Relaxed point defects in NbTaNa2S2Se2 (P-6m2)

Each is one defect in a periodic cell, named by the atoms that it adds and removes. Nearby atoms may have rearranged, and its site needn't be the most stable one. Unless it was free, the lattice is the bulk crystal's, which may come from another functional.

One interstitial S atom (Na18Nb9S19Se18Ta9, charge +2), loosely relaxed in r2SCAN:
73
Lattice="10.44 0 0 5.22 9.0413 0 0 0 14.4615" pbc="T T T"
S 3.498 2.016 1.455
S 6.966 2.014 1.516
S 10.427 2.011 1.499
S 5.227 5.023 1.515
S 8.72 5.034 1.532
S 12.209 5.094 1.462
S 6.953 8.02 1.496
S 10.521 8.025 1.461
S 13.935 8.043 1.493
Na 12.003 3.254 3.21
Na 8.814 8.735 3.2
Na 0.027 0.015 3.345
Na 6.998 0.009 3.393
Na 5.164 2.981 3.417
Na 8.666 3.023 3.435
Na 6.948 5.986 3.436
Na 10.472 6.043 3.418
Na 3.505 6.057 3.393
S 2.916 1.658 4.578
Se 8.689 1.035 5.645
Se 6.968 4.028 5.648
Se 10.45 4.043 5.578
Se 5.232 7.013 5.637
Se 8.719 7.036 5.581
Se 12.202 7.047 5.589
Se 5.435 0.991 5.69
Se 3.568 4.204 5.684
Se 1.284 0.747 5.84
Ta 3.356 1.929 7.077
Ta 7.036 2.018 7.327
Ta 10.348 2.153 7.349
Ta 8.717 5.037 7.286
Ta 12.16 5.039 7.257
Ta 5.258 5.089 7.32
Ta 7.023 7.889 7.346
Ta 10.443 8.009 7.257
Ta 13.917 8.036 7.277
Se 5.174 1.036 8.831
Se 3.482 3.962 8.828
Se 1.75 1.013 8.908
Se 12.196 7.041 8.917
Se 8.721 0.985 8.978
Se 6.988 4.042 8.97
Se 10.468 4.1 8.992
Se 8.777 7.026 8.99
Se 5.207 7.06 8.981
Na 3.486 0.026 11.022
Na 6.947 0.016 11.025
Na 1.764 3.008 11.02
Na 5.231 3.02 11.015
Na 3.486 6.007 11.026
Na 0.051 0.029 11.061
Na 8.723 3.029 11.051
Na 6.982 6.04 11.053
Na 10.469 6.046 11.087
S 3.49 2.014 12.874
S 6.974 2.027 12.89
S 10.456 2.027 12.899
S 5.241 5.021 12.89
S 8.712 5.029 12.91
S 12.199 5.016 12.876
S 6.985 8.038 12.898
S 10.447 8.055 12.875
S 13.954 8.056 12.864
Nb 1.757 1.014 14.427
Nb 5.239 1.023 14.413
Nb 8.712 1.017 14.42
Nb 3.504 4.025 14.413
Nb 6.981 4.03 14.443
Nb 10.457 4.037 14.433
Nb 5.235 7.034 14.419
Nb 8.726 7.038 14.432
Nb 12.223 7.055 14.381

One interstitial S atom (Na18Nb9S19Se18Ta9, charge -2), loosely relaxed in r2SCAN:
73
Lattice="10.44 0 0 5.22 9.0413 0 0 0 14.4615" pbc="T T T"
S 3.484 2.019 1.26
S 6.949 1.963 1.48
S 10.459 1.979 1.494
S 5.188 5.028 1.483
S 12.21 5.007 1.491
S 6.963 8.068 1.509
S 10.443 8.072 1.5
S 8.691 5.011 1.553
S 13.923 8.029 1.55
S 3.553 2.163 3.388
Na 8.722 2.964 3.447
Na 5.725 3.279 3.435
Na 6.945 6.085 3.447
Na 10.47 6.066 3.429
Na 0.034 0.012 3.485
Na 6.889 0.034 3.486
Na 11.773 3.203 3.491
Na 3.482 5.872 3.489
Na 8.692 8.727 3.523
Se 8.698 1.008 5.626
Se 5.219 7.025 5.627
Se 12.178 7.025 5.632
Se 1.723 0.992 5.702
Se 5.238 0.99 5.717
Se 3.476 4.039 5.735
Se 6.988 4.037 5.681
Se 10.416 4.04 5.678
Se 8.704 7.009 5.669
Ta 3.47 1.994 7.34
Ta 6.96 1.992 7.326
Ta 10.418 1.993 7.32
Ta 5.208 5.027 7.33
Ta 8.694 5.021 7.337
Ta 12.172 5.03 7.335
Ta 6.936 8.02 7.319
Ta 10.447 8.022 7.327
Ta 13.908 8.028 7.296
Se 1.723 0.993 8.98
Se 5.233 0.998 8.986
Se 8.701 0.99 8.971
Se 3.483 4.024 8.99
Se 6.963 4.017 8.977
Se 10.434 4.016 8.976
Se 5.208 7.039 8.973
Se 8.699 7.033 8.974
Se 12.193 7.04 8.979
Na 0.007 0.001 11.043
Na 6.953 0.001 11.043
Na 5.249 3.027 11.004
Na 8.696 3.015 11.017
Na 12.146 3.031 10.979
Na 3.479 6.01 11.036
Na 6.966 6.021 11.014
Na 10.428 6.022 11.016
Na 8.702 9.005 10.981
S 3.457 1.999 12.672
S 6.982 2.01 12.87
S 10.42 2.02 12.872
S 5.239 5.041 12.869
S 8.694 5.018 12.913
S 12.152 5.029 12.863
S 6.969 8.009 12.872
S 10.435 8.009 12.868
S 13.923 8.028 12.887
Nb 1.801 1.034 14.338
Nb 5.131 1.048 14.33
Nb 3.474 3.932 14.327
Nb 8.719 0.957 14.426
Nb 6.959 4.016 14.433
Nb 10.441 4.022 14.434
Nb 8.705 7.029 14.439
Nb 12.205 7.04 14.433
Nb 5.21 7.067 14.431

One interstitial S atom (Na18Nb9S19Se18Ta9, charge +1, atomic moments summing to 0.7 μB), loosely relaxed in r2SCAN:
73
Lattice="10.44 0 0 5.22 9.0413 0 0 0 14.4615" pbc="T T T"
S 3.498 2.016 1.445
S 6.964 2.015 1.518
S 10.426 2.01 1.495
S 5.228 5.021 1.517
S 8.724 5.035 1.535
S 12.214 5.1 1.459
S 6.953 8.021 1.493
S 10.525 8.026 1.459
S 13.937 8.045 1.494
Na 11.957 3.288 3.218
Na 8.819 8.697 3.216
Na 0.047 0.027 3.368
Na 6.996 0.014 3.422
Na 3.511 6.052 3.421
Na 5.139 2.967 3.452
Na 8.66 3.018 3.465
Na 6.943 5.986 3.465
Na 10.477 6.047 3.453
S 2.858 1.641 4.487
Se 8.677 1.036 5.649
Se 6.972 4.029 5.649
Se 10.451 4.039 5.592
Se 5.231 7 5.644
Se 8.721 7.037 5.594
Se 12.212 7.051 5.592
Se 5.416 0.994 5.678
Se 3.563 4.19 5.678
Se 1.27 0.738 5.815
Ta 3.406 1.962 7.076
Ta 7.017 2.024 7.33
Ta 8.725 5.038 7.29
Ta 5.258 5.066 7.327
Ta 12.167 5.051 7.263
Ta 7.006 7.901 7.35
Ta 10.462 8.01 7.263
Ta 13.921 8.036 7.285
Ta 10.349 2.123 7.351
Se 1.766 1.022 8.896
Se 5.172 1.031 8.852
Se 3.478 3.963 8.851
Se 12.202 7.044 8.934
Se 8.712 0.989 8.99
Se 6.998 4.044 8.98
Se 10.473 4.097 8.991
Se 8.781 7.028 8.988
Se 5.209 7.05 8.99
Na 0.05 0.029 11.023
Na 3.485 0.027 11.002
Na 6.948 0.021 11.009
Na 1.765 3.005 11.001
Na 5.233 3.02 10.989
Na 8.727 3.03 11.029
Na 3.492 6.005 11.009
Na 6.988 6.043 11.029
Na 10.475 6.049 11.068
S 3.492 2.015 12.869
S 6.974 2.032 12.889
S 10.454 2.026 12.894
S 5.247 5.021 12.889
S 8.713 5.029 12.909
S 12.201 5.018 12.874
S 6.982 8.039 12.893
S 10.447 8.056 12.874
S 13.958 8.058 12.862
Nb 1.758 1.014 14.421
Nb 5.239 1.024 14.41
Nb 8.711 1.018 14.419
Nb 3.506 4.025 14.409
Nb 6.982 4.031 14.445
Nb 10.459 4.038 14.43
Nb 5.235 7.033 14.419
Nb 8.726 7.039 14.43
Nb 12.226 7.058 14.379

One interstitial S atom (Na18Nb9S19Se18Ta9, charge -1, atomic moments summing to 0.8 μB), loosely relaxed in r2SCAN:
73
Lattice="10.44 0 0 5.22 9.0413 0 0 0 14.4615" pbc="T T T"
S 3.485 2.018 1.224
S 6.951 1.975 1.492
S 10.455 1.986 1.505
S 5.197 5.024 1.493
S 12.201 5.008 1.499
S 13.921 8.028 1.541
S 6.965 8.059 1.515
S 10.442 8.059 1.508
S 8.695 5.012 1.552
S 3.522 2.125 3.263
Na 0.033 0.009 3.495
Na 6.903 0.025 3.498
Na 8.712 2.971 3.481
Na 11.767 3.203 3.539
Na 5.692 3.258 3.492
Na 3.48 5.906 3.493
Na 6.948 6.074 3.482
Na 10.464 6.058 3.468
Na 8.694 8.699 3.568
Se 8.701 1.009 5.621
Se 5.222 7.027 5.621
Se 12.18 7.027 5.624
Se 1.721 0.993 5.683
Se 5.241 0.995 5.691
Se 3.481 4.04 5.703
Se 6.996 4.043 5.685
Se 10.406 4.044 5.683
Se 8.704 6.999 5.675
Ta 3.47 1.998 7.313
Ta 6.961 1.994 7.315
Ta 10.421 1.995 7.312
Ta 5.208 5.027 7.319
Ta 8.693 5.022 7.343
Ta 12.174 5.028 7.32
Ta 6.939 8.024 7.311
Ta 10.446 8.027 7.314
Ta 13.91 8.028 7.287
Se 1.732 0.999 8.968
Se 5.228 1.003 8.97
Se 8.702 0.991 8.962
Se 3.482 4.022 8.973
Se 6.955 4.014 8.975
Se 10.444 4.015 8.973
Se 5.209 7.04 8.963
Se 8.701 7.045 8.971
Se 12.193 7.041 8.964
Na 6.957 0 11.023
Na 5.234 3.021 11
Na 8.699 3.02 10.995
Na 12.16 3.023 10.984
Na 3.479 6.017 11.02
Na 6.971 6.022 10.99
Na 10.427 6.022 10.99
Na 5.224 9.04 11.023
Na 8.702 9.025 10.987
S 3.463 2.003 12.754
S 6.99 2.017 12.876
S 10.413 2.022 12.875
S 5.25 5.047 12.874
S 8.697 5.019 12.917
S 12.143 5.038 12.87
S 6.967 8.001 12.877
S 10.438 7.997 12.875
S 13.921 8.029 12.904
Nb 5.201 1.006 14.345
Nb 3.474 4.015 14.338
Nb 1.738 0.997 14.353
Nb 8.719 0.984 14.435
Nb 6.963 4.018 14.439
Nb 10.441 4.02 14.44
Nb 8.704 7.029 14.444
Nb 12.192 7.033 14.439
Nb 5.228 7.054 14.439

Na in place of one Ta atom (Na19Nb9S18Se18Ta8, charge -1, atomic moments summing to 0.6 μB), loosely relaxed in r2SCAN:
72
Lattice="10.44 0 0 5.22 9.0413 0 0 0 14.4615" pbc="T T T"
Nb 1.742 1.004 0.001
Nb 5.224 1.012 0.001
Nb 8.705 1.006 0.001
Nb 3.484 4.018 0.001
Nb 6.962 4.017 0.002
Nb 10.443 4.018 0.002
Nb 5.223 7.032 0.001
Nb 8.698 7.028 0.001
Nb 12.19 7.029 0.002
S 3.477 2.014 1.545
S 6.962 2.011 1.547
S 10.441 2.006 1.545
S 5.22 5.019 1.549
S 8.693 5.011 1.544
S 12.187 5.012 1.544
S 6.952 8.031 1.546
S 10.443 8.034 1.538
S 13.927 8.032 1.547
Na 3.487 0.006 3.443
Na 10.448 6.024 3.438
Na 6.966 0.002 3.465
Na 5.215 3.016 3.503
Na 3.481 6.02 3.5
Na 6.964 6.026 3.496
Na 10.442 0.039 3.552
Na 8.737 2.99 3.556
Na 12.143 2.991 3.567
Se 1.838 0.93 5.531
Se 5.224 0.985 5.545
Se 10.428 4.138 5.528
Se 8.732 7.047 5.504
Se 12.162 7.043 5.532
Se 8.624 0.951 5.557
Se 3.463 4.01 5.604
Se 6.973 4.009 5.598
Se 5.223 7.047 5.596
Ta 3.546 1.942 7.232
Ta 6.886 1.953 7.233
Na 10.466 2.027 7.234
Ta 5.218 5.023 7.233
Ta 12.149 5.121 7.232
Ta 8.685 5.156 7.232
Ta 7.071 7.944 7.232
Ta 10.421 8.018 7.232
Ta 13.827 7.973 7.232
Se 1.839 0.929 8.933
Se 5.224 0.984 8.919
Se 8.624 0.95 8.907
Se 3.463 4.01 8.86
Se 6.974 4.009 8.866
Se 10.428 4.139 8.938
Se 5.223 7.047 8.868
Se 12.162 7.043 8.932
Se 8.731 7.047 8.96
Na 10.442 0.039 10.913
Na 8.737 2.99 10.908
Na 12.143 2.991 10.897
Na 3.486 0.005 11.022
Na 6.966 0.003 11
Na 5.215 3.017 10.96
Na 3.481 6.021 10.963
Na 6.964 6.025 10.968
Na 10.448 6.025 11.026
S 3.477 2.015 12.919
S 6.962 2.013 12.917
S 10.44 2.007 12.919
S 5.219 5.02 12.915
S 8.693 5.012 12.919
S 12.186 5.013 12.919
S 6.951 8.032 12.92
S 10.442 8.036 12.926
S 13.927 8.033 12.918

Na in place of one Nb atom (Na19Nb8S18Se18Ta9, charge -4), relaxed in r2SCAN:
72
Lattice="10.44 0 0 5.22 9.0413 0 0 0 14.4615" pbc="T T T"
Na 1.743 1.007 0.001
Nb 5.303 1.026 -0.001
Nb 8.711 6.979 -0.001
S 8.689 5.016 1.549
S 12.176 5.028 1.536
S 10.443 8.029 1.539
S 13.924 8.037 1.54
S 6.955 2.024 1.58
S 3.59 2.071 1.602
S 10.328 2.076 1.599
S 5.231 5.01 1.571
S 6.963 7.905 1.597
Na 0.046 0.027 3.293
Na 3.441 0.027 3.291
Na 1.743 2.964 3.289
Na 6.963 0.003 3.362
Na 5.244 3.029 3.431
Na 8.674 3.031 3.426
Na 3.487 6.026 3.36
Na 6.961 5.996 3.424
Na 10.433 6.023 3.364
Se 1.744 1.008 5.563
Se 5.22 1.002 5.561
Se 8.707 1.002 5.56
Se 3.475 4.023 5.562
Se 6.963 4.023 5.577
Se 10.452 4.023 5.562
Se 5.219 7.042 5.562
Se 8.708 7.043 5.563
Se 12.184 7.036 5.557
Ta 3.472 2.004 7.228
Ta 6.954 1.995 7.227
Ta 10.435 2.004 7.227
Ta 5.206 5.024 7.228
Ta 8.702 5.023 7.228
Ta 12.175 5.023 7.227
Ta 6.953 8.034 7.228
Ta 10.437 8.031 7.228
Ta 13.912 8.032 7.227
Se 1.744 1.008 8.893
Se 5.22 1.001 8.894
Se 8.707 1.003 8.895
Se 3.476 4.022 8.895
Se 6.964 4.022 8.881
Se 10.452 4.022 8.893
Se 5.22 7.042 8.896
Se 8.708 7.042 8.894
Se 12.184 7.036 8.899
Na 5.242 3.028 11.029
Na 8.674 3.031 11.033
Na 6.961 5.997 11.034
Na 6.963 0.006 11.094
Na 3.485 6.028 11.094
Na 10.432 6.024 11.092
Na 0.046 0.027 11.163
Na 3.442 0.028 11.165
Na 1.743 2.966 11.165
S 6.955 2.023 12.878
S 3.587 2.072 12.856
S 10.33 2.076 12.859
S 5.23 5.01 12.884
S 8.69 5.015 12.907
S 12.176 5.029 12.918
S 6.963 7.908 12.86
S 10.443 8.029 12.919
S 13.923 8.038 12.916
Nb 8.628 1.04 14.459
Nb 6.957 4.014 14.459
Nb 3.537 4.077 14.458
Nb 10.398 4.058 14.457
Nb 5.218 6.959 14.459
Nb 12.188 7.037 14.459

Na in place of one Nb atom (Na19Nb8S18Se18Ta9, charge -1, atomic moments summing to 0.8 μB), relaxed in r2SCAN:
72
Lattice="10.44 0 0 5.22 9.0413 0 0 0 14.4615" pbc="T T T"
S 12.185 5.011 1.524
S 10.439 8.038 1.528
S 13.936 8.046 1.525
S 6.955 2.021 1.555
S 3.596 2.078 1.579
S 10.303 2.104 1.591
S 5.241 5.007 1.559
S 8.678 5.014 1.569
S 6.97 7.88 1.584
Na 0.04 0.027 3.376
Na 3.454 0.018 3.384
Na 1.742 2.98 3.388
Na 10.444 6.025 3.446
Na 13.922 6.034 3.444
Na 12.189 9.039 3.448
Na 5.233 3.02 3.497
Na 8.676 3.025 3.51
Na 6.958 6.013 3.508
Se 1.743 1.008 5.566
Se 5.22 1.001 5.566
Se 8.708 1 5.566
Se 3.475 4.023 5.566
Se 6.96 4.022 5.58
Se 10.45 4.022 5.567
Se 5.219 7.043 5.566
Se 8.708 7.041 5.567
Se 12.183 7.035 5.564
Ta 3.472 2.004 7.228
Ta 6.954 1.993 7.227
Ta 10.434 2.004 7.228
Ta 5.203 5.025 7.228
Ta 8.702 5.023 7.228
Ta 12.174 5.02 7.228
Ta 6.954 8.032 7.228
Ta 10.435 8.032 7.228
Ta 13.913 8.032 7.228
Se 1.743 1.007 8.89
Se 5.22 1.002 8.89
Se 8.707 1 8.889
Se 3.475 4.023 8.89
Se 6.96 4.021 8.876
Se 10.45 4.022 8.889
Se 5.218 7.043 8.89
Se 8.708 7.041 8.891
Se 12.183 7.035 8.893
Na 8.676 3.025 10.946
Na 6.957 6.012 10.949
Na 5.231 3.02 10.96
Na 3.482 6.033 11.013
Na 10.444 6.025 11.012
Na 12.188 9.038 11.01
Na 0.039 0.026 11.078
Na 3.454 0.018 11.074
Na 1.742 2.979 11.069
S 6.955 2.023 12.901
S 3.596 2.081 12.878
S 10.303 2.103 12.865
S 5.24 5.008 12.899
S 8.677 5.015 12.887
S 12.185 5.012 12.933
S 6.969 7.881 12.873
S 10.439 8.038 12.928
S 13.936 8.047 12.932
Na 1.728 1.004 14.459
Nb 5.278 1.043 14.458
Nb 8.645 1.063 14.459
Nb 3.56 4.044 14.46
Nb 6.968 4.021 14.459
Nb 10.358 4.071 14.459
Nb 8.705 6.95 14.459
Nb 5.249 6.953 14.46
Nb 12.188 7.035 14.459

Na in place of one Se atom (Na19Nb9S18Se17Ta9, charge +1), relaxed in r2SCAN:
72
Lattice="10.44 0 0 5.22 9.0413 0 0 0 14.4615" pbc="T T T"
Nb 1.745 1.007 0.017
Nb 5.226 1.009 0.014
Nb 8.705 1.01 0.015
Nb 3.486 4.021 0.014
Nb 6.965 4.021 0.026
Nb 10.445 4.021 0.014
Nb 5.225 7.033 0.014
Nb 8.705 7.034 0.014
S 12.182 5.087 1.505
S 10.497 8.004 1.505
S 13.861 8.001 1.503
S 3.472 2.001 1.578
S 6.961 2 1.564
S 10.453 2.002 1.58
S 5.214 5.025 1.564
S 8.708 5.025 1.564
S 6.962 8.048 1.579
Na 12.191 3.276 3.306
Na 8.93 8.916 3.312
Na 15.434 8.905 3.29
Na 6.965 0.013 3.523
Na 5.239 3.023 3.487
Na 8.694 3.021 3.484
Na 3.494 6.025 3.522
Na 6.966 6.016 3.482
Na 10.437 6.024 3.517
Na 1.702 0.993 4.962
Se 5.145 1.005 5.579
Se 8.802 1.006 5.576
Se 10.491 3.95 5.583
Se 3.444 3.954 5.579
Se 6.974 4.027 5.556
Se 12.183 7.032 5.594
Se 5.273 7.119 5.575
Se 8.665 7.11 5.582
Ta 6.964 2.003 7.21
Ta 5.218 5.027 7.211
Ta 8.708 5.026 7.215
Ta 12.174 4.986 7.245
Ta 10.41 8.044 7.244
Ta 13.944 8.045 7.241
Ta 3.404 1.965 7.326
Ta 10.506 1.977 7.339
Ta 6.968 8.107 7.339
Se 5.237 1.023 8.901
Se 8.698 1.014 8.908
Se 3.507 4.023 8.905
Se 6.968 4.022 8.857
Se 10.429 4.025 8.919
Se 5.23 7.025 8.91
Se 8.701 7.021 8.919
Se 12.182 7.03 8.883
Se 1.748 1.009 9.029
Na 0.004 0.002 11.018
Na 3.488 0.003 11.017
Na 1.747 3.019 11.017
Na 5.232 3.019 11.012
Na 8.695 3.017 11.012
Na 6.962 6.019 11.012
Na 10.448 6.031 11.013
Na 13.919 6.032 11.005
Na 12.183 9.036 11.004
S 3.482 2.01 12.943
S 6.961 2.014 12.941
S 10.439 2.01 12.943
S 5.225 5.02 12.941
S 8.696 5.019 12.942
S 12.181 5.001 12.908
S 6.961 8.033 12.944
S 10.421 8.047 12.908
S 13.94 8.048 12.908
Nb 12.183 7.035 14.406

Na in place of one S atom (Na19Nb9S17Se18Ta9, charge +1), relaxed in r2SCAN:
72
Lattice="10.44 0 0 5.22 9.0413 0 0 0 14.4615" pbc="T T T"
Nb 5.215 1.005 0.016
Nb 8.694 7.029 0.013
Nb 12.176 7.028 0.015
S 3.408 2.004 1.542
S 7.018 2.007 1.539
S 5.219 5.023 1.531
S 8.731 4.958 1.538
S 12.14 4.961 1.543
S 6.921 8.093 1.537
S 13.946 8.086 1.539
S 10.43 8.029 1.557
Na 10.499 2.023 2.326
Na 5.223 3.001 3.442
Na 6.973 6.033 3.445
Na 13.909 6.036 3.443
Na 10.44 6.038 3.475
Na 8.71 9.037 3.474
Na 12.167 9.036 3.469
Na 2.064 3.205 3.668
Na 8.397 3.178 3.653
Na 5.205 8.69 3.657
Se 1.726 1.018 5.53
Se 8.719 1.016 5.537
Se 10.445 4.001 5.532
Se 5.225 1.016 5.556
Se 3.549 4.058 5.639
Se 6.905 4.055 5.634
Se 5.225 6.965 5.635
Se 8.697 7.031 5.556
Se 12.192 7.031 5.556
Ta 3.467 1.995 7.223
Ta 6.961 1.996 7.225
Ta 10.435 2.004 7.219
Ta 8.702 5.015 7.224
Ta 12.166 5.016 7.223
Ta 6.956 8.039 7.225
Ta 10.435 8.031 7.207
Ta 13.912 8.039 7.225
Ta 5.217 5.018 7.314
Se 1.741 1.008 8.878
Se 5.223 1.001 8.873
Se 8.708 1.008 8.88
Se 3.455 4.003 8.913
Se 6.995 4.004 8.915
Se 10.444 4.019 8.878
Se 8.71 7.038 8.872
Se 12.179 7.038 8.873
Se 5.225 7.069 8.915
Na 3.493 -0.001 10.965
Na 10.44 0.023 10.996
Na 5.224 3.026 10.968
Na 8.72 3.003 10.995
Na 12.164 3.005 10.992
Na 3.491 6.024 10.968
Na 6.954 6.024 10.961
Na 10.445 6.04 10.965
Na 12.171 9.038 10.966
S 3.494 2.007 12.895
S 6.942 1.999 12.9
S 10.439 2.008 12.906
S 5.222 5.027 12.934
S 8.695 5.044 12.891
S 12.181 5.037 12.894
S 6.977 8.022 12.891
S 10.435 8.034 12.942
S 13.898 8.029 12.9
Nb 1.739 0.992 14.38
Nb 8.712 1.011 14.393
Nb 10.429 4.025 14.381
Nb 3.455 4.007 14.456
Nb 6.988 4.006 14.455
Nb 5.22 7.066 14.455

Na in place of one S atom (Na19Nb9S17Se18Ta9, charge -1), loosely relaxed in r2SCAN:
72
Lattice="10.44 0 0 5.22 9.0413 0 0 0 14.4615" pbc="T T T"
Nb 5.219 1.009 0.012
Nb 12.192 7.033 0.001
S 3.366 1.975 1.548
S 7.057 1.985 1.538
S 5.206 4.997 1.54
S 8.714 5 1.54
S 12.136 4.988 1.549
S 6.909 8.024 1.548
S 10.43 8.037 1.549
S 13.961 8.022 1.562
Na 10.547 2.157 2.114
Na 5.227 2.95 3.353
Na 6.955 6.024 3.411
Na 10.432 6.032 3.428
Na 13.913 6.031 3.406
Na 8.688 9.018 3.427
Na 12.188 9.028 3.416
Na 2.041 3.213 3.627
Na 8.438 3.177 3.587
Na 5.21 8.781 3.565
Se 1.734 1.022 5.544
Se 10.446 4.01 5.546
Se 5.227 1.014 5.558
Se 8.716 1.02 5.551
Se 6.918 4.047 5.619
Se 3.546 4.054 5.628
Se 5.226 6.999 5.615
Se 8.7 7.032 5.564
Se 12.192 7.034 5.562
Ta 3.475 2 7.232
Ta 6.959 2 7.233
Ta 10.437 2.01 7.231
Ta 8.7 5.017 7.234
Ta 12.171 5.019 7.234
Ta 6.958 8.043 7.233
Ta 10.437 8.034 7.219
Ta 13.913 8.043 7.234
Ta 5.221 5.03 7.295
Se 1.745 1.014 8.893
Se 5.225 1.001 8.887
Se 8.708 1.014 8.894
Se 3.471 4.01 8.915
Se 6.985 4.009 8.917
Se 10.447 4.025 8.895
Se 8.712 7.041 8.887
Se 12.18 7.04 8.889
Se 5.226 7.071 8.915
Na 3.482 0.002 11.028
Na 6.957 0.009 11.026
Na 5.226 2.989 11.036
Na 3.5 6.018 10.999
Na 6.931 6.014 10.992
Na 10.437 6.037 11.046
Na 10.438 0.041 11.056
Na 8.713 3.01 11.058
Na 12.173 3.015 11.06
S 3.468 1.995 12.914
S 6.975 1.996 12.923
S 10.436 2.034 12.93
S 5.207 4.994 12.912
S 8.646 5.058 12.882
S 12.212 5.058 12.887
S 6.959 7.997 12.875
S 13.906 8.006 12.877
S 10.438 8.054 12.935
Nb 1.664 0.9 14.402
Nb 8.801 0.907 14.429
Nb 10.42 4.12 14.36
Nb 5.212 7.012 14.442
Nb 3.452 4.014 14.459
Nb 6.973 4.033 14.456
Nb 8.679 7.031 14.459

Na in place of one S atom (Na19Nb9S17Se18Ta9, charge -3), loosely relaxed in r2SCAN:
72
Lattice="10.44 0 0 5.22 9.0413 0 0 0 14.4615" pbc="T T T"
S 3.388 2.003 1.522
S 6.979 1.98 1.542
S 5.213 5.022 1.512
S 8.717 5.014 1.529
S 12.163 4.994 1.545
S 10.42 8.036 1.53
S 6.913 8.102 1.499
S 13.921 8.035 1.569
Na 10.605 1.986 1.961
Na 5.207 2.984 3.335
Na 6.968 6.059 3.342
Na 3.463 0.001 3.385
Na 10.438 6.023 3.388
Na 13.91 6.027 3.381
Na 12.174 9.034 3.391
Na 8.502 3.119 3.506
Na 1.971 3.183 3.587
Na 5.175 8.791 3.561
Se 1.725 1.013 5.546
Se 8.704 1.012 5.548
Se 10.437 4.008 5.541
Se 5.219 1.011 5.553
Se 3.526 4.041 5.613
Se 6.935 4.035 5.587
Se 5.222 6.991 5.605
Se 8.693 7.029 5.555
Se 12.183 7.028 5.557
Ta 3.464 1.988 7.231
Ta 6.951 1.995 7.231
Ta 10.435 2.01 7.229
Ta 8.705 5.01 7.231
Ta 12.155 5.013 7.231
Ta 6.951 8.047 7.234
Ta 10.428 8.032 7.216
Ta 13.906 8.034 7.231
Ta 5.225 5.019 7.278
Se 1.734 1.012 8.905
Se 5.218 0.998 8.892
Se 8.701 1.008 8.897
Se 3.464 4.009 8.906
Se 6.983 4.006 8.908
Se 10.439 4.018 8.903
Se 8.703 7.038 8.888
Se 12.171 7.036 8.891
Se 5.22 7.057 8.912
Na 6.957 0.008 11.049
Na 5.25 3.029 11.003
Na 3.504 6.016 11.013
Na 6.955 6.005 10.992
Na 3.476 0.003 11.051
Na 10.436 0.048 11.08
Na 8.733 3 11.078
Na 12.143 2.996 11.078
Na 10.433 6.03 11.059
S 3.536 2.045 12.824
S 6.952 7.971 12.83
S 6.952 2.019 12.887
S 5.23 5.02 12.898
S 8.661 5.041 12.877
S 12.215 5.048 12.859
S 10.441 8.04 12.906
S 13.906 8.003 12.863
S 10.422 2.021 12.968
Nb 1.822 0.957 14.293
Nb 8.675 0.924 14.432
Nb 5.209 1.016 14.438
Nb 3.476 4.018 14.418
Nb 6.977 4.015 14.442
Nb 10.456 4.126 14.387
Nb 8.679 7.034 14.433
Nb 12.196 7.024 14.444
Nb 5.198 7.052 14.421

Na in place of one S atom (Na19Nb9S17Se18Ta9, charge -2, atomic moments summing to 1.1 μB), relaxed in r2SCAN:
72
Lattice="10.44 0 0 5.22 9.0413 0 0 0 14.4615" pbc="T T T"
S 3.401 1.992 1.522
S 6.979 2 1.538
S 5.21 5.024 1.528
S 8.699 5.007 1.533
S 12.151 4.991 1.544
S 10.424 8.033 1.532
S 6.927 8.091 1.507
S 13.935 8.071 1.544
Na 10.591 1.964 1.973
Na 5.211 2.985 3.362
Na 6.965 6.05 3.376
Na 10.427 6.016 3.404
Na 13.902 6.043 3.383
Na 8.685 9.037 3.403
Na 12.174 9.04 3.402
Na 8.506 3.125 3.528
Na 1.97 3.178 3.596
Na 5.194 8.783 3.579
Se 1.734 1.013 5.555
Se 5.222 1.012 5.557
Se 8.706 1.01 5.558
Se 3.529 4.045 5.61
Se 6.936 4.037 5.594
Se 10.442 4.012 5.557
Se 5.225 6.989 5.606
Se 8.698 7.031 5.557
Se 12.187 7.031 5.556
Ta 3.469 1.995 7.231
Ta 6.957 1.997 7.231
Ta 10.436 2.006 7.227
Ta 8.704 5.014 7.231
Ta 12.164 5.017 7.231
Ta 6.955 8.041 7.232
Ta 10.432 8.03 7.217
Ta 13.91 8.034 7.232
Ta 5.226 5.019 7.278
Se 1.741 1.009 8.896
Se 5.222 0.998 8.885
Se 8.706 1.007 8.892
Se 3.468 4.012 8.903
Se 6.986 4.007 8.904
Se 10.444 4.019 8.895
Se 8.708 7.038 8.884
Se 12.177 7.036 8.886
Se 5.223 7.056 8.906
Na 3.478 0.001 11.041
Na 6.96 0.005 11.03
Na 5.232 3.034 10.986
Na 3.496 6.02 11.003
Na 6.946 6.005 10.981
Na 10.438 6.029 11.038
Na 10.439 0.036 11.058
Na 8.726 3 11.055
Na 12.156 3.002 11.057
S 3.531 2.041 12.844
S 6.954 7.966 12.841
S 6.924 2.032 12.862
S 10.429 2.018 12.941
S 5.217 5.019 12.905
S 8.657 5.04 12.868
S 12.209 5.041 12.872
S 10.444 8.035 12.91
S 13.915 8.002 12.863
Nb 1.812 0.949 14.3
Nb 5.215 1.015 14.441
Nb 8.643 0.982 14.383
Nb 3.477 4.011 14.439
Nb 6.96 4.016 14.446
Nb 10.422 4.103 14.382
Nb 5.223 7.039 14.432
Nb 8.68 7.026 14.434
Nb 12.191 7.03 14.45
